Relaxed structures from a DFT study of O2 adsorbed on β-Si3N4(0001) with 6.0 OH and 6.0 NH per nm²

They can include metastable forms and reference structures, such as a clean host or a free molecule. Learned potentials proposed many of the starting structures, and made any amorphous part.

A slab (H36N60O11Si45, net moment 2 μB), relaxed in r2SCAN+rVV10 with the first 60 atoms held:
152
Lattice="13.1581 0 0 -6.5791 11.3953 0 0 0 25" pbc="T T F"
H 10.907 0.976 5
H 6.859 1.361 5
H 1.971 1.461 5
H 4.328 4.775 5
H 0.28 5.159 5
H 8.55 5.26 5
H -2.251 8.573 5
H 6.859 8.957 5
H 1.971 9.058 5
H 4.546 1.866 5.36
H -0.657 2.727 5.36
H 9.268 3.005 5.359
H -2.033 5.664 5.36
H 5.922 6.525 5.36
H 2.689 6.803 5.359
H 4.546 9.463 5.36
H -0.657 10.323 5.36
H -3.89 10.602 5.359
N 8.772 0 6.197
Si 10.487 0.212 6.197
Si 7.731 1.379 6.197
Si 1.52 2.207 6.197
N -0.203 2.392 6.197
N 4.609 2.426 6.197
N 8.752 2.779 6.197
N 2.193 3.798 6.197
Si 3.908 4.011 6.197
Si 1.152 5.177 6.197
Si 8.099 6.006 6.197
N -1.97 6.225 6.197
N 6.376 6.191 6.197
N 2.173 6.577 6.197
N -4.386 7.597 6.197
Si -2.672 7.809 6.197
Si 7.731 8.975 6.197
Si 1.52 9.804 6.197
N -0.203 9.989 6.197
N 4.609 10.023 6.197
N -4.406 10.375 6.197
N 4.386 0 7.649
N 10.985 1.02 7.649
N 1.97 1.372 7.649
N 6.782 1.406 7.649
Si 5.059 1.591 7.649
Si -1.152 2.42 7.649
Si 9.251 3.586 7.649
N -2.193 3.799 7.649
N 4.406 4.818 7.649
N 0.203 5.205 7.649
N 8.549 5.171 7.649
Si -1.52 5.389 7.649
Si 5.427 6.218 7.649
Si 2.672 7.384 7.649
N 4.386 7.597 7.649
N -2.173 8.617 7.649
N 1.97 8.969 7.649
N 6.782 9.003 7.649
Si 5.059 9.188 7.649
Si -1.152 10.017 7.649
Si -3.908 11.183 7.649
N 8.772 0 9.119
Si 10.492 0.198 9.098
Si 7.739 1.39 9.098
Si 1.505 2.209 9.099
N -0.22 2.397 9.099
N 4.614 2.408 9.101
N 8.765 2.791 9.098
N 2.193 3.798 9.119
Si 3.914 3.996 9.098
Si 1.161 5.189 9.098
Si 8.083 6.008 9.098
N -1.966 6.208 9.098
N 6.358 6.196 9.1
N 2.187 6.59 9.1
N -4.386 7.597 9.119
Si -2.666 7.796 9.098
Si 7.74 8.988 9.098
Si 1.504 9.806 9.098
N -0.222 9.994 9.101
N 4.613 10.005 9.1
N -4.393 10.389 9.101
N 10.996 0.994 10.548
N 4.415 4.793 10.549
N 0.22 5.228 10.548
N 8.521 5.174 10.548
N 1.942 8.973 10.55
N 6.8 9.024 10.55
N 1.942 1.376 10.551
N 6.8 1.429 10.551
Si 5.079 1.587 10.566
Si -1.166 2.405 10.56
Si 9.245 3.606 10.56
Si -1.5 5.385 10.56
Si 5.414 6.203 10.564
Si 2.664 7.404 10.564
N -2.163 8.59 10.551
Si 5.079 9.184 10.564
Si -1.165 10.002 10.566
Si -3.914 11.202 10.566
N 4.386 0 10.664
N -2.193 3.798 10.656
N 4.386 7.597 10.663
Si 10.471 0.223 12.016
Si 7.735 1.362 12.016
Si 1.532 2.22 12.016
N -0.171 2.424 11.965
N 4.567 2.445 11.971
N 8.764 2.734 11.966
Si 3.889 4.02 12.017
Si 1.151 5.158 12.016
Si 8.115 6.014 12.016
N -2.014 6.237 11.965
N 6.411 6.217 11.97
N 2.177 6.533 11.97
Si -2.688 7.814 12.016
Si 7.732 8.955 12.017
Si 1.536 9.816 12.017
N -0.167 10.017 11.971
N 4.569 10.041 11.97
N -4.4 10.329 11.971
N 8.773 0.001 12.142
N 2.192 3.8 12.142
N -4.386 7.595 12.143
H 4.114 1.825 12.643
H 9.533 2.645 12.629
H -0.478 3.135 12.629
H -2.475 5.615 12.63
H 2.946 6.441 12.634
H 6.107 6.93 12.632
H 4.105 9.421 12.633
H -3.634 10.245 12.64
H -0.479 10.72 12.641
H 1.86 0.448 13.268
O 10.925 1.092 13.319
O 6.768 1.332 13.328
O 2.041 1.399 13.329
H 11.843 1.401 13.253
H 6.034 1.962 13.261
H 8.45 4.236 13.251
O 4.343 4.891 13.32
O 0.17 5.117 13.319
H 5.26 5.2 13.251
O 8.641 5.185 13.319
H -0.556 5.758 13.253
H 1.87 8.04 13.255
O -2.228 8.666 13.327
O 6.752 8.913 13.32
H -1.315 8.986 13.257
O 2.063 8.989 13.321
H 6.026 9.553 13.253
O 4.39 -0.001 14.476
O -2.048 11.3 15.669

A slab (H36N60O11Si45, net moment 2 μB), relaxed in r2SCAN+rVV10 with the first 60 atoms held:
152
Lattice="13.1581 0 0 -6.5791 11.3953 0 0 0 25" pbc="T T F"
H 10.907 0.976 5
H 6.859 1.361 5
H 1.971 1.461 5
H 4.328 4.775 5
H 0.28 5.159 5
H 8.55 5.26 5
H -2.251 8.573 5
H 6.859 8.957 5
H 1.971 9.058 5
H 4.546 1.866 5.36
H -0.657 2.727 5.36
H 9.268 3.005 5.359
H -2.033 5.664 5.36
H 5.922 6.525 5.36
H 2.689 6.803 5.359
H 4.546 9.463 5.36
H -0.657 10.323 5.36
H -3.89 10.602 5.359
N 8.772 0 6.197
Si 10.487 0.212 6.197
Si 7.731 1.379 6.197
Si 1.52 2.207 6.197
N -0.203 2.392 6.197
N 4.609 2.426 6.197
N 8.752 2.779 6.197
N 2.193 3.798 6.197
Si 3.908 4.011 6.197
Si 1.152 5.177 6.197
Si 8.099 6.006 6.197
N -1.97 6.225 6.197
N 6.376 6.191 6.197
N 2.173 6.577 6.197
N -4.386 7.597 6.197
Si -2.672 7.809 6.197
Si 7.731 8.975 6.197
Si 1.52 9.804 6.197
N -0.203 9.989 6.197
N 4.609 10.023 6.197
N -4.406 10.375 6.197
N 4.386 0 7.649
N 10.985 1.02 7.649
N 1.97 1.372 7.649
N 6.782 1.406 7.649
Si 5.059 1.591 7.649
Si -1.152 2.42 7.649
Si 9.251 3.586 7.649
N -2.193 3.799 7.649
N 4.406 4.818 7.649
N 0.203 5.205 7.649
N 8.549 5.171 7.649
Si -1.52 5.389 7.649
Si 5.427 6.218 7.649
Si 2.672 7.384 7.649
N 4.386 7.597 7.649
N -2.173 8.617 7.649
N 1.97 8.969 7.649
N 6.782 9.003 7.649
Si 5.059 9.188 7.649
Si -1.152 10.017 7.649
Si -3.908 11.183 7.649
N 8.772 0 9.12
Si 10.493 0.197 9.098
Si 7.741 1.39 9.097
Si 1.508 2.212 9.099
N -0.218 2.395 9.101
N 4.614 2.412 9.097
N 8.768 2.789 9.099
N 2.192 3.802 9.121
Si 3.913 3.999 9.096
Si 1.159 5.192 9.098
Si 8.085 6.007 9.098
N -1.966 6.207 9.099
N 6.358 6.192 9.099
N 2.184 6.591 9.101
N -4.384 7.595 9.116
Si -2.665 7.797 9.101
Si 7.738 8.982 9.097
Si 1.501 9.807 9.098
N -0.224 9.996 9.102
N 4.614 10.005 9.1
N -4.399 10.389 9.101
N 10.996 0.995 10.549
N 6.8 1.431 10.548
N 4.414 4.797 10.546
N 0.217 5.229 10.55
N 8.519 5.17 10.548
N 6.793 8.988 10.54
N 1.96 1.389 10.556
Si 5.079 1.587 10.557
Si -1.165 2.404 10.563
Si 9.245 3.603 10.563
Si -1.506 5.391 10.565
Si 5.415 6.207 10.562
Si 2.662 7.407 10.563
N -2.166 8.593 10.552
N 1.94 8.975 10.55
Si 5.081 9.181 10.561
Si -1.172 10.004 10.568
Si -3.92 11.196 10.568
N 4.383 0.006 10.659
N -2.191 3.798 10.664
N 4.381 7.596 10.663
N -4.449 10.329 11.93
Si 10.471 0.219 12.015
Si 7.732 1.359 12.015
Si 1.538 2.222 12.006
N -0.164 2.422 11.974
N 4.57 2.452 11.962
N 8.761 2.731 11.968
Si 3.89 4.027 12.009
Si 1.147 5.169 12.014
Si 8.114 6.011 12.017
N -2.018 6.248 11.967
N 6.407 6.209 11.974
N 2.174 6.54 11.972
Si -2.698 7.834 12.027
Si 7.726 8.952 12.012
Si 1.534 9.817 12.017
N -0.168 10.019 11.969
N 4.569 10.041 11.963
N 8.773 0.001 12.146
N 8.765 7.59 12.142
N 2.19 3.809 12.151
H 4.118 1.815 12.615
H 9.532 2.637 12.629
H -0.47 3.15 12.62
H -2.485 5.628 12.629
H 2.944 6.449 12.634
H 6.112 6.936 12.627
H 4.124 9.419 12.637
H -0.487 10.713 12.644
H -4.001 10.605 12.796
H 11.853 1.394 13.227
H 6.031 1.976 13.243
H 8.448 4.226 13.238
H 5.262 5.212 13.229
H -0.569 5.753 13.242
O 10.935 1.089 13.316
O 6.751 1.33 13.32
O 2.078 1.354 13.299
O 4.349 4.888 13.319
O 0.166 5.121 13.32
O 8.634 5.176 13.319
H 1.861 8.041 13.253
O -2.222 8.657 13.347
O 6.752 8.901 13.323
H -1.307 8.966 13.277
O 2.056 8.989 13.324
H 6.058 9.575 13.285
H 2.115 1.857 14.119
O 4.637 2.459 15.393
O 3.507 2.807 15.629

A slab (H36N60O11Si45, net moment 2 μB), relaxed in r2SCAN+rVV10 with the first 60 atoms held:
152
Lattice="13.1581 0 0 -6.5791 11.3953 0 0 0 25" pbc="T T F"
H 10.907 0.976 5
H 6.859 1.361 5
H 1.971 1.461 5
H 4.328 4.775 5
H 0.28 5.159 5
H 8.55 5.26 5
H -2.251 8.573 5
H 6.859 8.957 5
H 1.971 9.058 5
H 4.546 1.866 5.36
H -0.657 2.727 5.36
H 9.268 3.005 5.359
H -2.033 5.664 5.36
H 5.922 6.525 5.36
H 2.689 6.803 5.359
H 4.546 9.463 5.36
H -0.657 10.323 5.36
H -3.89 10.602 5.359
N 8.772 0 6.197
Si 10.487 0.212 6.197
Si 7.731 1.379 6.197
Si 1.52 2.207 6.197
N -0.203 2.392 6.197
N 4.609 2.426 6.197
N 8.752 2.779 6.197
N 2.193 3.798 6.197
Si 3.908 4.011 6.197
Si 1.152 5.177 6.197
Si 8.099 6.006 6.197
N -1.97 6.225 6.197
N 6.376 6.191 6.197
N 2.173 6.577 6.197
N -4.386 7.597 6.197
Si -2.672 7.809 6.197
Si 7.731 8.975 6.197
Si 1.52 9.804 6.197
N -0.203 9.989 6.197
N 4.609 10.023 6.197
N -4.406 10.375 6.197
N 4.386 0 7.649
N 10.985 1.02 7.649
N 1.97 1.372 7.649
N 6.782 1.406 7.649
Si 5.059 1.591 7.649
Si -1.152 2.42 7.649
Si 9.251 3.586 7.649
N -2.193 3.799 7.649
N 4.406 4.818 7.649
N 0.203 5.205 7.649
N 8.549 5.171 7.649
Si -1.52 5.389 7.649
Si 5.427 6.218 7.649
Si 2.672 7.384 7.649
N 4.386 7.597 7.649
N -2.173 8.617 7.649
N 1.97 8.969 7.649
N 6.782 9.003 7.649
Si 5.059 9.188 7.649
Si -1.152 10.017 7.649
Si -3.908 11.183 7.649
N 8.772 0 9.119
Si 10.492 0.199 9.098
Si 7.74 1.391 9.098
Si 1.505 2.209 9.098
N -0.221 2.397 9.1
N 4.613 2.408 9.1
N 8.766 2.791 9.1
N 2.193 3.799 9.119
Si 3.913 3.997 9.098
Si 1.161 5.189 9.098
Si 8.084 6.008 9.098
N -1.966 6.207 9.1
N 6.358 6.196 9.1
N 2.187 6.589 9.1
N -4.386 7.597 9.12
Si -2.665 7.795 9.098
Si 7.74 8.988 9.098
Si 1.504 9.806 9.098
N -0.221 9.994 9.1
N 4.613 10.005 9.1
N -4.393 10.388 9.1
N 10.995 0.994 10.549
N 1.944 1.377 10.549
N 6.799 1.428 10.549
N 4.416 4.793 10.549
N 0.219 5.226 10.549
N 8.522 5.175 10.55
N -2.163 8.591 10.549
N 1.942 8.973 10.549
N 6.798 9.023 10.548
Si 5.078 1.588 10.564
Si -1.164 2.404 10.564
Si 9.244 3.604 10.564
Si -1.501 5.385 10.564
Si 5.415 6.203 10.564
Si 2.665 7.403 10.564
Si 5.078 9.184 10.563
Si -1.165 10.002 10.564
Si -3.915 11.201 10.564
N 4.385 0 10.664
N -2.193 3.798 10.664
N 4.386 7.596 10.664
Si 10.469 0.222 12.016
Si 7.73 1.359 12.016
Si 1.538 2.217 12.017
N -0.166 2.416 11.971
N 4.568 2.446 11.97
N 8.756 2.733 11.97
Si 3.89 4.021 12.016
Si 1.151 5.157 12.016
Si 8.117 6.016 12.017
N -2.013 6.243 11.968
N 6.413 6.216 11.97
N 2.176 6.532 11.97
Si -2.688 7.819 12.017
Si 7.73 8.955 12.015
Si 1.537 9.814 12.016
N -0.167 10.016 11.97
N 4.567 10.041 11.969
N -4.405 10.33 11.966
N 8.772 0 12.141
N 2.193 3.799 12.139
N -4.386 7.597 12.146
H 4.107 1.826 12.636
H 9.524 2.644 12.635
H -0.472 3.126 12.636
H -2.473 5.622 12.634
H 2.944 6.442 12.635
H 6.106 6.927 12.634
H 4.103 9.421 12.633
H -3.649 10.258 12.646
H -0.473 10.727 12.634
H -1.308 8.993 13.245
H 6.021 9.554 13.247
H 1.858 0.456 13.3
O 10.922 1.091 13.321
O 6.751 1.316 13.321
O 2.068 1.401 13.326
H 11.841 1.397 13.256
H 6.027 1.959 13.258
H 8.447 4.24 13.258
O 4.342 4.891 13.32
O 0.171 5.114 13.32
H 5.261 5.196 13.257
O 8.642 5.188 13.322
H -0.552 5.757 13.256
H 1.868 8.039 13.256
O -2.225 8.684 13.32
O 6.746 8.912 13.317
O 2.063 8.987 13.32
O -4.166 10.284 15.225
O -4.256 9.177 15.691

A slab (H36N60O11Si45, net moment 2 μB), relaxed in r2SCAN+rVV10 with the first 60 atoms held:
152
Lattice="13.1581 0 0 -6.5791 11.3953 0 0 0 25" pbc="T T F"
H 10.907 0.976 5
H 6.859 1.361 5
H 1.971 1.461 5
H 4.328 4.775 5
H 0.28 5.159 5
H 8.55 5.26 5
H -2.251 8.573 5
H 6.859 8.957 5
H 1.971 9.058 5
H 4.546 1.866 5.36
H -0.657 2.727 5.36
H 9.268 3.005 5.359
H -2.033 5.664 5.36
H 5.922 6.525 5.36
H 2.689 6.803 5.359
H 4.546 9.463 5.36
H -0.657 10.323 5.36
H -3.89 10.602 5.359
N 8.772 0 6.197
Si 10.487 0.212 6.197
Si 7.731 1.379 6.197
Si 1.52 2.207 6.197
N -0.203 2.392 6.197
N 4.609 2.426 6.197
N 8.752 2.779 6.197
N 2.193 3.798 6.197
Si 3.908 4.011 6.197
Si 1.152 5.177 6.197
Si 8.099 6.006 6.197
N -1.97 6.225 6.197
N 6.376 6.191 6.197
N 2.173 6.577 6.197
N -4.386 7.597 6.197
Si -2.672 7.809 6.197
Si 7.731 8.975 6.197
Si 1.52 9.804 6.197
N -0.203 9.989 6.197
N 4.609 10.023 6.197
N -4.406 10.375 6.197
N 4.386 0 7.649
N 10.985 1.02 7.649
N 1.97 1.372 7.649
N 6.782 1.406 7.649
Si 5.059 1.591 7.649
Si -1.152 2.42 7.649
Si 9.251 3.586 7.649
N -2.193 3.799 7.649
N 4.406 4.818 7.649
N 0.203 5.205 7.649
N 8.549 5.171 7.649
Si -1.52 5.389 7.649
Si 5.427 6.218 7.649
Si 2.672 7.384 7.649
N 4.386 7.597 7.649
N -2.173 8.617 7.649
N 1.97 8.969 7.649
N 6.782 9.003 7.649
Si 5.059 9.188 7.649
Si -1.152 10.017 7.649
Si -3.908 11.183 7.649
N 8.772 0 9.119
Si 10.492 0.198 9.098
Si 7.74 1.391 9.098
Si 1.505 2.209 9.098
N -0.221 2.397 9.099
N 4.613 2.408 9.101
N 8.765 2.791 9.099
N 2.193 3.798 9.119
Si 3.913 3.996 9.099
Si 1.161 5.189 9.098
Si 8.083 6.008 9.098
N -1.966 6.207 9.099
N 6.358 6.196 9.1
N 2.187 6.59 9.1
N -4.386 7.597 9.119
Si -2.666 7.795 9.098
Si 7.74 8.988 9.098
Si 1.504 9.806 9.098
N -0.221 9.994 9.101
N 4.613 10.005 9.1
N -4.393 10.388 9.1
N 10.996 0.994 10.548
N 1.942 1.376 10.55
N 6.8 1.428 10.55
N 0.22 5.227 10.549
N 8.521 5.174 10.549
N -2.163 8.591 10.55
N 1.942 8.973 10.55
N 6.8 9.025 10.55
Si 5.079 1.587 10.566
Si -1.165 2.405 10.562
Si 9.244 3.605 10.562
N 4.416 4.792 10.55
Si -1.5 5.385 10.562
Si 5.414 6.203 10.565
Si 2.665 7.403 10.564
Si 5.079 9.184 10.564
Si -1.165 10.002 10.565
Si -3.914 11.202 10.564
N 4.386 0 10.664
N -2.193 3.798 10.66
N 4.386 7.597 10.664
Si 10.47 0.222 12.016
Si 7.733 1.36 12.016
Si 1.534 2.219 12.015
N -0.169 2.421 11.967
N 4.568 2.444 11.971
N 8.76 2.734 11.968
Si 3.89 4.019 12.017
Si 1.151 5.158 12.016
Si 8.116 6.015 12.016
N -2.012 6.24 11.968
N 6.412 6.216 11.97
N 2.177 6.533 11.97
Si -2.688 7.815 12.015
Si 7.732 8.955 12.017
Si 1.536 9.815 12.017
N -0.168 10.016 11.972
N 4.569 10.042 11.97
N -4.401 10.331 11.971
N 8.773 0 12.14
N 2.192 3.799 12.142
N -4.386 7.596 12.142
H 4.114 1.821 12.641
H 9.528 2.645 12.633
H -0.476 3.131 12.632
H -2.474 5.619 12.632
H 2.945 6.442 12.635
H 6.106 6.926 12.635
H 4.107 9.422 12.635
H -3.631 10.241 12.634
H -0.477 10.722 12.639
H 1.859 0.443 13.255
O 10.924 1.092 13.32
O 6.762 1.322 13.325
O 2.05 1.392 13.322
H 11.842 1.398 13.256
H 6.032 1.957 13.266
H 8.448 4.239 13.255
O 4.343 4.889 13.322
O 0.172 5.116 13.32
H 5.261 5.194 13.258
O 8.642 5.188 13.32
H -0.553 5.758 13.256
H 1.868 8.04 13.257
O -2.231 8.677 13.322
O 6.753 8.913 13.322
H -1.315 8.993 13.252
O 2.063 8.988 13.321
H 6.029 9.556 13.258
O 4.443 0.003 14.694
O -3.076 10.961 15.31
